Relaxed structures from a DFT study of the etch step (*Ge)2(*GeH)Si(OH) + HF(g) + H2O(g) → (*Ge)2(*GeH)SiF + H2O(g) + H2O(g) (HF replacing OH, with H2O as the proton's relay) on Si0.5Ge0.5(100), with OH on each dimer's Si and H on its Ge, on alternate sides of the row

They can include metastable forms, forms that only their symmetry keeps from distorting, and reference structures, such as a clean host or a free molecule. Many lattices were held, and may come from another functional. Learned potentials proposed many of the starting structures, and made any amorphous part.

A slab (1 F, 28 Ge, 27 H, 5 O and 28 Si atoms), relaxed in r2SCAN+rVV10 with the first 32 atoms held:
89
Lattice="11.0667 0 0 0 11.0667 0 0 0 27.5" pbc="T T F"
H 3.598 0.842 6.015
H 9.121 0.841 6.005
H 4.704 1.916 6.021
H 10.257 1.954 6.036
H 0.807 3.582 6.037
H 6.372 3.599 6.017
H 1.93 4.685 6.029
H 7.483 4.721 6.046
H 9.133 6.326 6.044
H 3.584 6.371 6
H 4.724 7.489 6.036
H 10.237 7.505 6.044
H 0.831 9.102 6.049
H 6.342 9.119 6.042
H 1.928 10.234 6.017
H 7.467 10.225 6.018
Ge 2.767 0 6.959
Ge 8.3 0 6.959
Si 0 2.767 6.959
Ge 5.533 2.767 6.959
Ge 2.767 5.533 6.959
Si 8.3 5.533 6.959
Si 0 8.3 6.959
Si 5.533 8.3 6.959
Si 1.383 1.383 8.343
Ge 6.917 1.383 8.343
Si 4.15 4.15 8.343
Ge 9.683 4.15 8.343
Si 1.383 6.917 8.343
Si 6.917 6.917 8.343
Ge 4.15 9.683 8.343
Ge 9.683 9.683 8.343
Si 2.721 2.812 9.677
Si 0.052 5.515 9.708
Ge 5.531 5.53 9.725
Ge 2.755 8.275 9.745
Si 8.257 8.302 9.689
Si 5.546 11.051 9.717
Ge 0.005 0.041 9.765
Ge 8.336 2.74 9.789
Ge 4.116 1.39 10.995
Ge 9.665 6.903 10.998
Si 1.368 4.134 11.142
Si 6.934 4.159 11.064
Si 1.399 9.693 11.07
Si 9.731 1.407 11.228
Ge 4.145 6.9 11.229
Ge 6.903 9.667 11.166
Ge 5.537 2.78 12.386
Si 8.269 5.542 12.364
Ge 0.001 8.309 12.395
Si 2.772 11.049 12.367
Ge 8.349 0.003 12.616
Si 0.045 2.773 12.586
Si 5.526 8.292 12.624
Ge 2.717 5.482 12.654
Si 1.479 1.307 13.825
Si 6.961 6.841 13.836
Si 4.087 9.747 13.831
Ge 6.84 1.413 13.936
Ge 9.641 4.249 13.857
Si 9.771 9.631 13.902
Ge 4.221 4.07 13.986
Ge 1.274 6.964 13.998
Si 0.507 10.621 15.049
Si 5.019 0.396 15.113
Ge 7.78 3.318 15.15
Si 6.07 5.076 15.146
Ge 8.766 7.812 15.086
Ge 2.262 8.885 15.14
Ge 3.308 2.134 15.163
Si 10.473 6.058 15.192
F 1.379 4.258 15.618
H 0.924 3.683 16.291
H 8.343 8.181 16.536
O 0.121 0.16 16.578
H 2.944 2.382 16.643
H 8.185 2.984 16.617
H 2.659 8.586 16.607
O 5.378 10.885 16.631
O 5.799 5.456 16.74
O 10.574 5.682 16.819
H 5.075 6.063 16.924
H 0.088 1.901 16.982
O 0.161 2.851 17.212
H 10.338 3.226 17.196
H 10.826 10.594 17.207
H 5.613 0.476 17.292
H 9.977 6.209 17.36

A slab (1 F, 28 Ge, 27 H, 5 O and 28 Si atoms), relaxed in r2SCAN+rVV10 with the first 32 atoms held:
89
Lattice="11.0667 0 0 0 11.0667 0 0 0 27.5" pbc="T T F"
H 3.598 0.842 6.015
H 9.121 0.841 6.005
H 4.704 1.916 6.021
H 10.257 1.954 6.036
H 0.807 3.582 6.037
H 6.372 3.599 6.017
H 1.93 4.685 6.029
H 7.483 4.721 6.046
H 9.133 6.326 6.044
H 3.584 6.371 6
H 4.724 7.489 6.036
H 10.237 7.505 6.044
H 0.831 9.102 6.049
H 6.342 9.119 6.042
H 1.928 10.234 6.017
H 7.467 10.225 6.018
Ge 2.767 0 6.959
Ge 8.3 0 6.959
Si 0 2.767 6.959
Ge 5.533 2.767 6.959
Ge 2.767 5.533 6.959
Si 8.3 5.533 6.959
Si 0 8.3 6.959
Si 5.533 8.3 6.959
Si 1.383 1.383 8.343
Ge 6.917 1.383 8.343
Si 4.15 4.15 8.343
Ge 9.683 4.15 8.343
Si 1.383 6.917 8.343
Si 6.917 6.917 8.343
Ge 4.15 9.683 8.343
Ge 9.683 9.683 8.343
Si 2.718 2.817 9.675
Si 0.05 5.521 9.707
Ge 5.534 5.529 9.723
Ge 2.758 8.273 9.747
Si 8.256 8.303 9.692
Si 5.55 11.049 9.716
Ge 0.008 0.028 9.764
Ge 8.334 2.738 9.789
Ge 4.119 1.394 10.985
Ge 9.665 6.908 11.004
Si 1.369 4.144 11.138
Si 6.936 4.162 11.068
Si 1.396 9.678 11.08
Si 9.721 1.386 11.215
Ge 4.164 6.91 11.228
Ge 6.899 9.666 11.174
Ge 5.529 2.787 12.388
Si 8.257 5.56 12.367
Ge 11.052 8.312 12.424
Si 2.779 11.048 12.353
Si 0.021 2.77 12.545
Ge 2.721 5.513 12.642
Ge 8.348 11.054 12.629
Si 5.539 8.294 12.65
Si 1.467 1.321 13.774
Ge 9.63 4.246 13.818
Si 4.084 9.763 13.841
Ge 6.821 1.402 13.935
Si 7.009 6.871 13.875
Si 9.738 9.598 13.949
Ge 4.223 4.106 13.978
Ge 1.273 6.97 14.013
Si 0.501 10.635 14.996
Si 4.986 0.428 15.127
Ge 3.267 2.176 15.136
Ge 7.771 3.314 15.114
Si 6.085 5.097 15.146
Ge 8.908 7.677 15.135
Ge 2.256 8.903 15.146
Si 10.734 5.747 15.323
F 0.915 4.468 15.676
O 0.132 0.265 16.528
H 0.401 3.455 16.461
H 8.371 8.14 16.537
H 2.825 2.468 16.593
H 8.208 2.987 16.593
H 2.64 8.637 16.623
O 5.827 5.453 16.749
O 5.332 10.945 16.658
H 0.008 1.761 16.776
H 9.979 2.972 16.923
H 5.353 6.269 16.936
O 10.929 2.749 17.032
O 10.397 5.632 16.965
H 9.683 6.215 17.242
H 10.779 10.746 17.168
H 5.613 0.544 17.293

A slab (1 F, 28 Ge, 27 H, 5 O and 28 Si atoms), relaxed in r2SCAN+rVV10 with the first 32 atoms held:
89
Lattice="11.0667 0 0 0 11.0667 0 0 0 27.5" pbc="T T F"
H 3.598 0.842 6.015
H 9.121 0.841 6.005
H 4.704 1.916 6.021
H 10.257 1.954 6.036
H 0.807 3.582 6.037
H 6.372 3.599 6.017
H 1.93 4.685 6.029
H 7.483 4.721 6.046
H 9.133 6.326 6.044
H 3.584 6.371 6
H 4.724 7.489 6.036
H 10.237 7.505 6.044
H 0.831 9.102 6.049
H 6.342 9.119 6.042
H 1.928 10.234 6.017
H 7.467 10.225 6.018
Ge 2.767 0 6.959
Ge 8.3 0 6.959
Si 0 2.767 6.959
Ge 5.533 2.767 6.959
Ge 2.767 5.533 6.959
Si 8.3 5.533 6.959
Si 0 8.3 6.959
Si 5.533 8.3 6.959
Si 1.383 1.383 8.343
Ge 6.917 1.383 8.343
Si 4.15 4.15 8.343
Ge 9.683 4.15 8.343
Si 1.383 6.917 8.343
Si 6.917 6.917 8.343
Ge 4.15 9.683 8.343
Ge 9.683 9.683 8.343
Si 2.714 2.811 9.669
Si 0.049 5.516 9.706
Ge 5.547 5.526 9.727
Ge 2.76 8.275 9.748
Si 8.254 8.296 9.687
Si 5.546 11.047 9.719
Ge 0.002 0.048 9.763
Ge 8.336 2.74 9.795
Ge 4.106 1.391 10.983
Ge 9.656 6.897 11
Si 1.36 4.127 11.133
Si 6.949 4.166 11.086
Si 1.402 9.706 11.06
Si 9.72 1.398 11.236
Ge 4.175 6.909 11.227
Ge 6.902 9.656 11.168
Ge 5.516 2.785 12.369
Si 8.301 5.531 12.41
Ge 11.043 8.341 12.362
Si 2.772 11.053 12.369
Si 0.035 2.769 12.589
Ge 2.729 5.488 12.606
Ge 8.337 11.049 12.623
Si 5.549 8.291 12.659
Si 1.458 1.299 13.82
Si 4.079 9.753 13.847
Ge 6.809 1.407 13.9
Ge 9.655 4.211 13.933
Si 7.002 6.836 13.888
Ge 1.285 6.988 13.898
Si 9.763 9.613 13.928
Ge 4.21 4.089 13.973
Si 5.001 0.421 15.118
Ge 7.758 3.262 15.148
Si 6.082 5.044 15.142
Ge 2.243 8.875 15.124
Si 0.494 10.622 15.067
Ge 3.264 2.163 15.153
Si 10.564 6.063 15.167
Ge 8.816 7.785 15.179
O 0.127 0.155 16.592
H 2.829 2.499 16.602
H 8.041 2.822 16.6
F 0.147 5.713 16.606
H 8.393 8.197 16.603
H 2.635 8.521 16.58
O 5.393 10.93 16.632
O 5.819 5.369 16.76
H 10.88 2.062 16.992
H 5.282 6.139 16.973
O 10.652 3.002 17.081
H 0.423 3.472 17.138
H 5.829 0.487 17.221
H 10.845 10.588 17.228
O 8.707 5.385 17.446
H 7.766 5.188 17.55
H 9.177 4.544 17.558

A slab (1 F, 28 Ge, 27 H, 5 O and 28 Si atoms), relaxed in r2SCAN+rVV10 with the first 32 atoms held:
89
Lattice="11.0667 0 0 0 11.0667 0 0 0 27.5" pbc="T T F"
H 3.598 0.842 6.015
H 9.121 0.841 6.005
H 4.704 1.916 6.021
H 10.257 1.954 6.036
H 0.807 3.582 6.037
H 6.372 3.599 6.017
H 1.93 4.685 6.029
H 7.483 4.721 6.046
H 9.133 6.326 6.044
H 3.584 6.371 6
H 4.724 7.489 6.036
H 10.237 7.505 6.044
H 0.831 9.102 6.049
H 6.342 9.119 6.042
H 1.928 10.234 6.017
H 7.467 10.225 6.018
Ge 2.767 0 6.959
Ge 8.3 0 6.959
Si 0 2.767 6.959
Ge 5.533 2.767 6.959
Ge 2.767 5.533 6.959
Si 8.3 5.533 6.959
Si 0 8.3 6.959
Si 5.533 8.3 6.959
Si 1.383 1.383 8.343
Ge 6.917 1.383 8.343
Si 4.15 4.15 8.343
Ge 9.683 4.15 8.343
Si 1.383 6.917 8.343
Si 6.917 6.917 8.343
Ge 4.15 9.683 8.343
Ge 9.683 9.683 8.343
Si 2.72 2.809 9.672
Si 0.05 5.515 9.702
Ge 5.53 5.536 9.723
Ge 2.756 8.278 9.749
Si 8.253 8.307 9.687
Si 5.545 11.053 9.717
Ge 0.011 0.033 9.769
Ge 8.336 2.737 9.793
Ge 4.106 1.385 10.992
Ge 9.665 6.907 10.987
Si 1.361 4.127 11.128
Si 6.93 4.163 11.06
Si 1.407 9.692 11.087
Si 9.727 1.389 11.23
Ge 4.161 6.919 11.233
Ge 6.903 9.674 11.169
Ge 5.526 2.781 12.37
Si 8.267 5.552 12.351
Ge 11.055 8.308 12.396
Si 2.78 11.05 12.391
Si 0.048 2.751 12.574
Ge 2.717 5.483 12.616
Si 5.537 8.319 12.645
Ge 8.35 11.055 12.638
Si 1.456 1.283 13.846
Ge 9.625 4.222 13.819
Si 6.985 6.861 13.838
Ge 6.838 1.437 13.922
Si 9.774 9.604 13.938
Si 4.107 9.775 13.877
Ge 4.203 4.078 13.958
Ge 1.297 6.962 13.97
Ge 7.735 3.363 15.12
Si 6.037 5.122 15.099
Si 10.51 5.993 15.139
Ge 8.798 7.767 15.145
Ge 2.278 8.872 15.146
Si 0.508 10.58 15.102
Si 5.056 0.443 15.161
Ge 3.277 2.156 15.169
H 2.835 2.522 16.61
H 8.066 3.125 16.608
O 10.796 5.306 16.646
O 5.72 5.673 16.631
H 8.369 8.129 16.585
H 2.66 8.535 16.605
O 5.526 0 16.681
O 0.16 11.021 16.667
H 6.423 0.242 16.946
H 10.284 10.981 16.909
H 10.477 3.379 17.197
F 8.688 0.741 17.286
H 0.092 1.967 17.259
H 5.428 5.025 17.279
H 9.254 1.542 17.405
H 0.018 5.896 17.35
O 10.416 2.493 17.595

A slab (1 F, 28 Ge, 27 H, 5 O and 28 Si atoms), relaxed in r2SCAN+rVV10 with the first 32 atoms held:
89
Lattice="11.0667 0 0 0 11.0667 0 0 0 27.5" pbc="T T F"
H 3.598 0.842 6.015
H 9.121 0.841 6.005
H 4.704 1.916 6.021
H 10.257 1.954 6.036
H 0.807 3.582 6.037
H 6.372 3.599 6.017
H 1.93 4.685 6.029
H 7.483 4.721 6.046
H 9.133 6.326 6.044
H 3.584 6.371 6
H 4.724 7.489 6.036
H 10.237 7.505 6.044
H 0.831 9.102 6.049
H 6.342 9.119 6.042
H 1.928 10.234 6.017
H 7.467 10.225 6.018
Ge 2.767 0 6.959
Ge 8.3 0 6.959
Si 0 2.767 6.959
Ge 5.533 2.767 6.959
Ge 2.767 5.533 6.959
Si 8.3 5.533 6.959
Si 0 8.3 6.959
Si 5.533 8.3 6.959
Si 1.383 1.383 8.343
Ge 6.917 1.383 8.343
Si 4.15 4.15 8.343
Ge 9.683 4.15 8.343
Si 1.383 6.917 8.343
Si 6.917 6.917 8.343
Ge 4.15 9.683 8.343
Ge 9.683 9.683 8.343
Si 2.718 2.811 9.671
Si 0.05 5.516 9.706
Ge 5.538 5.531 9.725
Ge 2.756 8.278 9.747
Si 8.254 8.3 9.69
Si 5.545 11.048 9.718
Ge 0.003 0.043 9.763
Ge 8.335 2.739 9.792
Ge 4.108 1.388 10.988
Ge 9.659 6.899 10.998
Si 1.365 4.13 11.133
Si 6.941 4.164 11.073
Si 1.399 9.701 11.069
Si 9.72 1.394 11.23
Ge 4.168 6.917 11.227
Ge 6.899 9.662 11.171
Ge 5.524 2.782 12.37
Si 8.283 5.538 12.386
Ge 11.052 8.325 12.379
Si 2.771 11.052 12.374
Si 0.035 2.767 12.574
Ge 2.73 5.493 12.616
Ge 8.336 11.056 12.627
Si 5.539 8.3 12.656
Si 1.455 1.303 13.82
Ge 6.822 1.424 13.918
Ge 9.652 4.229 13.881
Si 6.984 6.836 13.868
Ge 1.297 6.984 13.939
Si 9.763 9.612 13.921
Si 4.08 9.761 13.856
Ge 4.218 4.088 13.964
Si 5.01 0.427 15.125
Ge 3.27 2.17 15.15
Ge 7.772 3.3 15.149
Si 6.058 5.068 15.147
Ge 8.81 7.767 15.135
Ge 2.252 8.883 15.147
Si 0.493 10.617 15.061
Si 10.565 6.041 15.175
O 0.092 0.146 16.589
H 2.841 2.511 16.6
H 8.137 2.899 16.596
H 8.387 8.149 16.578
H 2.639 8.55 16.605
O 5.4 10.937 16.638
O 5.576 5.461 16.682
O 0 5.656 16.694
H 0.686 3.256 17.133
H 5.802 0.499 17.245
H 0.038 1.836 17.226
H 10.83 10.563 17.22
H 10.387 5.351 17.329
H 6.261 5.706 17.312
O 0.073 2.719 17.649
H 10.012 3.585 18.068
F 9.405 4.326 18.3

A slab (1 F, 28 Ge, 27 H, 5 O and 28 Si atoms), relaxed in r2SCAN+rVV10 with the first 32 atoms held:
89
Lattice="11.0667 0 0 0 11.0667 0 0 0 27.5" pbc="T T F"
H 3.598 0.842 6.015
H 9.121 0.841 6.005
H 4.704 1.916 6.021
H 10.257 1.954 6.036
H 0.807 3.582 6.037
H 6.372 3.599 6.017
H 1.93 4.685 6.029
H 7.483 4.721 6.046
H 9.133 6.326 6.044
H 3.584 6.371 6
H 4.724 7.489 6.036
H 10.237 7.505 6.044
H 0.831 9.102 6.049
H 6.342 9.119 6.042
H 1.928 10.234 6.017
H 7.467 10.225 6.018
Ge 2.767 0 6.959
Ge 8.3 0 6.959
Si 0 2.767 6.959
Ge 5.533 2.767 6.959
Ge 2.767 5.533 6.959
Si 8.3 5.533 6.959
Si 0 8.3 6.959
Si 5.533 8.3 6.959
Si 1.383 1.383 8.343
Ge 6.917 1.383 8.343
Si 4.15 4.15 8.343
Ge 9.683 4.15 8.343
Si 1.383 6.917 8.343
Si 6.917 6.917 8.343
Ge 4.15 9.683 8.343
Ge 9.683 9.683 8.343
Si 2.72 2.809 9.672
Si 0.047 5.517 9.705
Ge 5.54 5.529 9.726
Ge 2.757 8.278 9.745
Si 8.252 8.304 9.69
Si 5.545 11.049 9.718
Ge 0 0.045 9.763
Ge 8.335 2.74 9.793
Ge 4.108 1.385 10.99
Ge 9.654 6.899 10.998
Si 1.36 4.126 11.129
Si 6.938 4.159 11.077
Si 1.401 9.704 11.062
Si 9.717 1.396 11.234
Ge 4.171 6.92 11.225
Ge 6.902 9.669 11.173
Ge 5.529 2.769 12.378
Si 8.272 5.542 12.388
Ge 11.049 8.331 12.368
Si 2.767 11.054 12.373
Si 0.037 2.761 12.578
Ge 2.733 5.484 12.601
Ge 8.338 11.06 12.64
Si 5.543 8.306 12.654
Si 1.45 1.292 13.828
Si 4.084 9.767 13.848
Ge 6.822 1.423 13.949
Ge 9.647 4.23 13.877
Si 6.974 6.839 13.877
Ge 1.313 6.992 13.914
Si 9.777 9.616 13.923
Ge 4.214 4.08 13.954
Si 4.986 0.436 15.139
Si 10.546 6.075 15.122
Ge 8.795 7.792 15.137
Ge 2.259 8.886 15.136
Si 0.496 10.615 15.092
Ge 3.25 2.18 15.154
Ge 7.748 3.34 15.151
Si 6.007 5.101 15.17
O 0.131 0.122 16.607
H 2.816 2.529 16.597
H 8.158 2.927 16.6
H 8.41 8.156 16.587
H 2.658 8.52 16.584
O 5.471 5.484 16.666
O 10.935 5.703 16.721
O 5.336 10.926 16.652
H 0.775 5.418 16.881
H 10.812 10.564 17.228
H 5.623 0.491 17.317
H 6.073 5.925 17.305
H 9.753 5.199 17.877
H 8.702 4.081 18.057
H 7.929 5.885 18.45
F 7.176 6.528 18.397
O 9.012 4.907 18.454

A slab (1 F, 28 Ge, 27 H, 5 O and 28 Si atoms), relaxed in r2SCAN+rVV10 with the first 32 atoms held:
89
Lattice="11.0667 0 0 0 11.0667 0 0 0 27.5" pbc="T T F"
H 3.598 0.842 6.015
H 9.121 0.841 6.005
H 4.704 1.916 6.021
H 10.257 1.954 6.036
H 0.807 3.582 6.037
H 6.372 3.599 6.017
H 1.93 4.685 6.029
H 7.483 4.721 6.046
H 9.133 6.326 6.044
H 3.584 6.371 6
H 4.724 7.489 6.036
H 10.237 7.505 6.044
H 0.831 9.102 6.049
H 6.342 9.119 6.042
H 1.928 10.234 6.017
H 7.467 10.225 6.018
Ge 2.767 0 6.959
Ge 8.3 0 6.959
Si 0 2.767 6.959
Ge 5.533 2.767 6.959
Ge 2.767 5.533 6.959
Si 8.3 5.533 6.959
Si 0 8.3 6.959
Si 5.533 8.3 6.959
Si 1.383 1.383 8.343
Ge 6.917 1.383 8.343
Si 4.15 4.15 8.343
Ge 9.683 4.15 8.343
Si 1.383 6.917 8.343
Si 6.917 6.917 8.343
Ge 4.15 9.683 8.343
Ge 9.683 9.683 8.343
Si 2.718 2.813 9.675
Si 0.043 5.523 9.709
Ge 5.537 5.528 9.723
Ge 2.757 8.274 9.745
Si 8.253 8.304 9.692
Si 5.548 11.048 9.716
Ge 0.003 0.043 9.762
Ge 8.335 2.741 9.791
Ge 4.117 1.39 10.986
Ge 9.654 6.907 11.009
Si 1.358 4.135 11.132
Si 6.94 4.164 11.072
Si 1.398 9.697 11.063
Si 9.725 1.401 11.228
Ge 4.161 6.906 11.224
Ge 6.901 9.668 11.176
Ge 5.538 2.775 12.377
Si 8.267 5.545 12.389
Ge 11.053 8.333 12.392
Si 2.776 11.047 12.356
Ge 8.347 0.001 12.63
Si 0.031 2.777 12.578
Ge 2.716 5.49 12.623
Si 5.533 8.291 12.643
Si 1.466 1.303 13.797
Si 4.082 9.749 13.833
Ge 6.848 1.434 13.941
Ge 9.639 4.246 13.884
Si 6.963 6.839 13.875
Si 9.767 9.629 13.935
Ge 4.209 4.073 13.953
Ge 1.288 6.985 13.958
Si 5.026 0.404 15.098
Ge 3.298 2.128 15.122
Ge 8.771 7.803 15.138
Ge 2.256 8.895 15.145
Si 0.508 10.642 15.064
Ge 7.757 3.342 15.179
Si 6.009 5.093 15.162
Si 10.511 6.076 15.179
O 0.168 0.249 16.571
H 2.935 2.368 16.601
H 8.172 2.977 16.632
H 8.357 8.177 16.579
H 2.655 8.567 16.602
O 5.377 10.909 16.619
O 5.573 5.558 16.688
O 10.816 5.687 16.756
H 4.696 5.29 16.989
H 0.69 5.577 16.993
H 0.405 2.052 17.111
H 5.734 0.476 17.248
H 10.748 3.444 17.201
H 10.866 10.727 17.237
F 2.191 4.694 17.281
H 1.612 3.897 17.358
O 0.459 2.949 17.495

A slab (1 F, 28 Ge, 23 H, 3 O and 28 Si atoms), relaxed in r2SCAN+rVV10 with the first 32 atoms held:
83
Lattice="11.0667 0 0 0 11.0667 0 0 0 27.5" pbc="T T F"
H 3.598 0.842 6.015
H 9.121 0.841 6.006
H 4.704 1.916 6.021
H 10.257 1.954 6.036
H 0.807 3.582 6.037
H 6.372 3.599 6.017
H 1.93 4.685 6.029
H 7.483 4.721 6.046
H 9.133 6.326 6.044
H 3.584 6.371 6
H 4.724 7.488 6.036
H 10.237 7.505 6.044
H 0.831 9.102 6.049
H 6.342 9.119 6.042
H 1.928 10.234 6.017
H 7.467 10.225 6.018
Ge 2.767 0 6.959
Ge 8.3 0 6.959
Si 0 2.767 6.959
Ge 5.533 2.767 6.959
Ge 2.767 5.533 6.959
Si 8.3 5.533 6.959
Si 0 8.3 6.959
Si 5.533 8.3 6.959
Si 1.383 1.383 8.343
Ge 6.917 1.383 8.343
Si 4.15 4.15 8.343
Ge 9.683 4.15 8.343
Si 1.383 6.917 8.343
Si 6.917 6.917 8.343
Ge 4.15 9.683 8.343
Ge 9.683 9.683 8.343
Si 2.722 2.809 9.674
Si 0.051 5.516 9.705
Ge 5.536 5.531 9.726
Ge 2.754 8.278 9.747
Si 8.254 8.303 9.69
Si 5.546 11.051 9.719
Ge 0.001 0.041 9.765
Ge 8.334 2.738 9.792
Ge 4.112 1.388 10.996
Ge 9.663 6.903 10.996
Si 1.365 4.129 11.134
Si 6.935 4.159 11.073
Si 1.398 9.698 11.071
Si 9.72 1.397 11.232
Ge 4.163 6.916 11.227
Ge 6.903 9.67 11.172
Ge 5.532 2.776 12.389
Si 8.279 5.54 12.371
Ge 11.051 8.323 12.389
Si 2.769 11.051 12.373
Si 0.041 2.762 12.575
Ge 2.727 5.488 12.621
Si 5.536 8.307 12.644
Ge 8.339 11.063 12.64
Si 1.449 1.287 13.825
Si 6.978 6.841 13.845
Si 4.082 9.761 13.848
Ge 9.637 4.221 13.863
Si 9.767 9.618 13.931
Ge 6.832 1.429 13.954
Ge 4.211 4.081 13.974
Ge 1.305 6.985 13.954
Si 5.001 0.424 15.133
Si 6.042 5.096 15.14
Si 10.517 6.054 15.126
Ge 8.781 7.789 15.132
Ge 2.26 8.891 15.149
Si 0.483 10.609 15.096
Ge 3.257 2.161 15.155
Ge 7.767 3.333 15.175
H 2.818 2.491 16.604
H 8.182 2.987 16.627
F 10.859 5.621 16.644
H 8.357 8.135 16.579
H 2.668 8.543 16.598
O 5.362 10.919 16.648
O 11.051 11.055 16.614
O 5.567 5.541 16.664
H 0.602 0.503 17.143
H 6.136 6.155 17.139
H 5.852 0.441 17.229

A slab (1 F, 28 Ge, 23 H, 3 O and 28 Si atoms), relaxed in r2SCAN+rVV10 with the first 32 atoms held:
83
Lattice="11.0667 0 0 0 11.0667 0 0 0 27.5" pbc="T T F"
H 3.598 0.842 6.015
H 9.121 0.841 6.005
H 4.704 1.916 6.021
H 10.257 1.954 6.036
H 0.807 3.582 6.037
H 6.372 3.599 6.017
H 1.93 4.685 6.029
H 7.483 4.721 6.046
H 9.133 6.326 6.044
H 3.584 6.371 6
H 4.724 7.489 6.036
H 10.237 7.505 6.044
H 0.831 9.102 6.049
H 6.342 9.119 6.042
H 1.928 10.234 6.017
H 7.467 10.225 6.018
Ge 2.767 0 6.959
Ge 8.3 0 6.959
Si 0 2.767 6.959
Ge 5.533 2.767 6.959
Ge 2.767 5.533 6.959
Si 8.3 5.533 6.959
Si 0 8.3 6.959
Si 5.533 8.3 6.959
Si 1.383 1.383 8.343
Ge 6.917 1.383 8.343
Si 4.15 4.15 8.343
Ge 9.683 4.15 8.343
Si 1.383 6.917 8.343
Si 6.917 6.917 8.343
Ge 4.15 9.683 8.343
Ge 9.683 9.683 8.343
Si 2.721 2.808 9.673
Si 0.052 5.514 9.705
Ge 5.539 5.528 9.725
Ge 2.755 8.277 9.745
Si 8.254 8.303 9.689
Si 5.546 11.051 9.719
Ge 0.002 0.042 9.765
Ge 8.335 2.739 9.791
Ge 4.113 1.389 10.995
Ge 9.663 6.902 10.993
Si 1.364 4.125 11.132
Si 6.938 4.159 11.074
Si 1.401 9.7 11.068
Si 9.719 1.396 11.233
Ge 4.164 6.914 11.223
Ge 6.904 9.67 11.171
Ge 5.531 2.779 12.387
Si 8.279 5.542 12.373
Ge 11.051 8.327 12.38
Si 2.767 11.056 12.374
Si 0.039 2.76 12.579
Ge 2.731 5.482 12.612
Si 5.537 8.305 12.642
Ge 8.339 11.063 12.641
Si 1.455 1.296 13.833
Si 4.085 9.765 13.844
Ge 9.636 4.221 13.868
Si 6.979 6.843 13.851
Ge 1.302 6.978 13.935
Si 9.775 9.621 13.928
Ge 6.826 1.426 13.953
Ge 4.22 4.088 13.974
Si 4.988 0.434 15.136
Si 6.07 5.082 15.15
Si 10.517 6.059 15.123
Ge 8.785 7.794 15.128
Ge 2.26 8.88 15.131
Si 0.502 10.615 15.094
Ge 3.256 2.178 15.163
Ge 7.774 3.317 15.178
O 0.16 0.113 16.616
H 2.824 2.514 16.607
H 8.184 2.98 16.63
F 10.88 5.653 16.643
H 8.374 8.146 16.576
H 2.665 8.528 16.583
O 5.776 5.466 16.735
O 5.343 10.924 16.651
H 5.207 6.223 16.91
H 10.866 10.551 17.247
H 5.679 0.493 17.29
